Relaxed point defects in Zn3GaAl5S2Se10 (C2)

Each is one defect in a periodic cell, named by the atoms that it adds and removes. Nearby atoms may have rearranged, and its site needn't be the most stable one. Unless it was free, the lattice is the bulk crystal's, which may come from another functional.

Al in place of one Se atom (Al16Ga3S6Se29Zn9, charge +4, atomic moments summing to 0.4 μB), loosely relaxed in r2SCAN+rVV10:
63
Lattice="0 -10.7806 0 -5.2048 -5.3903 -10.3903 10.4429 -5.3903 -5.224" pbc="T T T"
S 3.484 -20.323 -14.732
Se 5.997 -17.434 -14.03
Al 1.743 -16.251 -13.828
Se 6.124 -12.002 -13.81
Ga 4.352 -13.473 -13.06
Zn 4.354 -18.967 -13.045
Se 2.582 -12.003 -12.31
Se 2.726 -17.427 -12.063
Al 0.851 -13.397 -11.41
Se 5.158 -14.911 -11.279
S 5.224 -9.542 -11.341
Se -3.54 -9.503 -11.192
Zn 1.078 -8.145 -11.224
Se 7.733 -12.02 -10.506
Al 3.495 -10.647 -10.512
Se 7.857 -17.403 -10.367
Se -0.844 -12.062 -10.404
Se -0.853 -6.758 -10.43
Se 1.838 -14.872 -9.657
Zn -2.758 -13.48 -9.678
Zn 5.999 -8.13 -9.709
Al 6.066 -13.487 -9.562
S 1.761 -9.602 -9.562
Al -2.609 -8.047 -9.453
Al -0.203 -15.864 -8.986
Se 4.209 -6.644 -8.842
Se 4.396 -11.989 -8.651
Al 8.572 -10.924 -8.553
Zn 3.029 -8.521 -8.021
Se 7.022 -14.877 -7.893
Ga 2.57 -13.347 -7.919
Se -1.628 -9.533 -7.867
Se 6.863 -9.474 -7.789
Se -1.869 -14.909 -7.709
Se 0.799 -11.982 -7.053
Al 5.319 -5.543 -7.106
Al -3.48 -10.862 -7.048
Se 9.514 -6.606 -7.048
Se 9.631 -12.048 -6.825
Se 3.481 -14.829 -6.106
Al -0.947 -13.371 -6.146
S 3.466 -9.545 -6.071
Al 7.826 -8.089 -6.111
Zn 7.882 -13.526 -5.963
Zn -1.246 -8.455 -5.754
Se 6.018 -12.028 -5.32
Al 1.657 -5.53 -5.345
Al 10.415 -15.999 -5.22
Al 1.727 -10.634 -5.231
Se 6.162 -6.639 -5.184
Zn 4.424 -8.189 -4.492
Se 8.764 -9.538 -4.428
Al 4.422 -13.386 -4.253
S 0.038 -9.54 -4.296
Se -0.032 -4.047 -4.336
Se 2.564 -6.767 -3.524
Se 2.655 -11.984 -3.413
Se 5.32 -4.126 -2.699
Se 5.137 -9.532 -2.576
Zn 0.728 -8.261 -2.5
Ga 0.92 -2.577 -2.494
Al 3.512 -5.336 -1.79
S 1.735 -9.578 -0.894

Al in place of one Se atom (Al16Ga3S6Se29Zn9, charge -2, atomic moments summing to 0.4 μB), loosely relaxed in r2SCAN+rVV10:
63
Lattice="0 -10.7806 0 -5.2048 -5.3903 -10.3903 10.4429 -5.3903 -5.224" pbc="T T T"
S 3.527 -20.261 -14.745
Se 3.531 -14.842 -14.748
Al 1.669 -16.153 -13.793
Zn 4.396 -18.924 -13.019
Ga 4.326 -13.344 -12.986
Se 0.094 -9.485 -13.016
Se 2.575 -11.892 -12.261
Al -1.647 -10.89 -12.167
Se 2.648 -17.413 -12.036
Se 5.212 -14.83 -11.26
S 5.224 -9.462 -11.302
S -3.466 -14.88 -11.233
Al 1.09 -13.619 -11.164
Se -3.513 -9.547 -11.215
Zn 0.869 -8.101 -11.125
Se 7.796 -12.025 -10.469
Al -5.185 -15.968 -10.376
Se -0.712 -12.099 -10.358
Al 3.524 -10.597 -10.411
Se -0.977 -6.667 -10.417
Al 2.297 -15.518 -9.969
Zn -2.56 -13.516 -9.565
Zn 5.996 -8.07 -9.636
Al 6.074 -13.344 -9.502
S 1.801 -9.485 -9.536
Al -2.58 -8.095 -9.505
Se -4.372 -12.055 -8.764
Se 4.223 -6.629 -8.745
Al 0.253 -5.456 -8.651
Se 4.384 -11.943 -8.613
Al 8.678 -10.809 -8.612
Se -4.285 -6.611 -8.597
Ga 2.43 -13.704 -8.257
Se 6.987 -14.854 -7.89
Se -1.647 -14.916 -7.752
Se -1.648 -9.509 -7.843
Se 6.899 -9.458 -7.751
Zn 2.547 -8.199 -7.738
Al 5.165 -16.121 -6.981
Se 0.85 -11.995 -6.962
Al -3.433 -10.825 -7.011
Se 9.555 -6.617 -6.988
Se 0.904 -6.738 -6.745
Al -0.856 -13.4 -6.116
S 3.451 -9.545 -6.066
Al 7.795 -8.024 -6.091
Se 3.439 -14.81 -6.01
Zn 7.893 -13.488 -6.019
Zn -0.802 -8.172 -5.901
Se 6.047 -12.034 -5.24
Al 1.715 -10.643 -5.195
Se 6.115 -6.623 -5.193
Se -2.572 -12.034 -5.144
Zn 4.235 -8.096 -4.45
Se 0.037 -4.077 -4.358
Al 4.379 -13.471 -4.313
S 0.026 -9.547 -4.233
Se 2.528 -6.625 -3.552
Se 2.671 -12.002 -3.369
Se 5.134 -9.41 -2.604
Zn 0.902 -8.154 -2.572
Ga 0.905 -2.673 -2.585
Se -0.81 -6.644 -1.637

Al in place of one Zn atom (Al16Ga3S6Se30Zn8, charge +1), loosely relaxed in r2SCAN+rVV10:
63
Lattice="0 -10.7806 0 -5.2048 -5.3903 -10.3903 10.4429 -5.3903 -5.224" pbc="T T T"
S 3.557 -20.246 -14.693
Se 6.013 -17.484 -13.958
Al 1.733 -16.212 -13.83
Al 4.369 -18.94 -13.012
Ga 4.37 -13.435 -13.017
Se -0.034 -14.888 -12.943
Se 2.576 -12.008 -12.224
Se 2.716 -17.488 -12.081
Al 0.845 -13.443 -11.28
S 5.175 -9.471 -11.333
Se 5.174 -14.886 -11.241
Se -3.508 -9.491 -11.229
Zn 0.922 -8.152 -11.165
Se 7.785 -12.025 -10.485
Se -0.899 -6.638 -10.462
Al -5.178 -16.016 -10.389
Al 3.46 -10.624 -10.42
Se -0.821 -12.029 -10.346
Se 1.799 -14.883 -9.578
Zn -2.64 -13.545 -9.642
Zn 6.032 -8.07 -9.61
Al 6.146 -13.444 -9.529
S 1.765 -9.527 -9.524
Al -2.556 -8.059 -9.521
Se 4.268 -6.652 -8.789
Se 4.411 -11.996 -8.633
Al 8.692 -10.842 -8.611
Se -4.282 -6.613 -8.586
Al 0.001 -5.46 -8.579
Se 7.034 -14.888 -7.862
Se -1.676 -9.504 -7.859
Ga 2.618 -13.422 -7.814
Se 6.905 -9.489 -7.776
Zn 2.623 -8.183 -7.796
Se -1.786 -14.887 -7.745
Se 0.837 -11.995 -7.01
Al -3.451 -10.821 -6.981
Se 9.521 -6.6 -7.016
Al 5.239 -5.45 -7.029
Se 0.961 -6.671 -6.83
Se 3.438 -14.871 -6.05
Al -0.881 -13.441 -6.09
S 3.479 -9.535 -6.091
Al 7.794 -8.051 -6.106
Zn 7.903 -13.466 -6.025
Zn -0.781 -8.112 -5.974
Se 6.036 -12.033 -5.284
Al 1.744 -10.595 -5.207
Se 6.142 -6.642 -5.16
Se -2.547 -12.032 -5.138
Se 8.761 -9.499 -4.397
Zn 4.266 -8.119 -4.438
Se 0.053 -4.095 -4.367
Al 4.376 -13.444 -4.325
S 0.015 -9.524 -4.324
Se 2.53 -6.666 -3.593
Se 2.653 -12.003 -3.409
Se 5.282 -4.11 -2.672
Zn 0.872 -8.176 -2.614
Ga 0.869 -2.644 -2.602
Al 3.491 -5.46 -1.841
Se -0.777 -6.654 -1.629
S 1.725 -9.533 -0.893
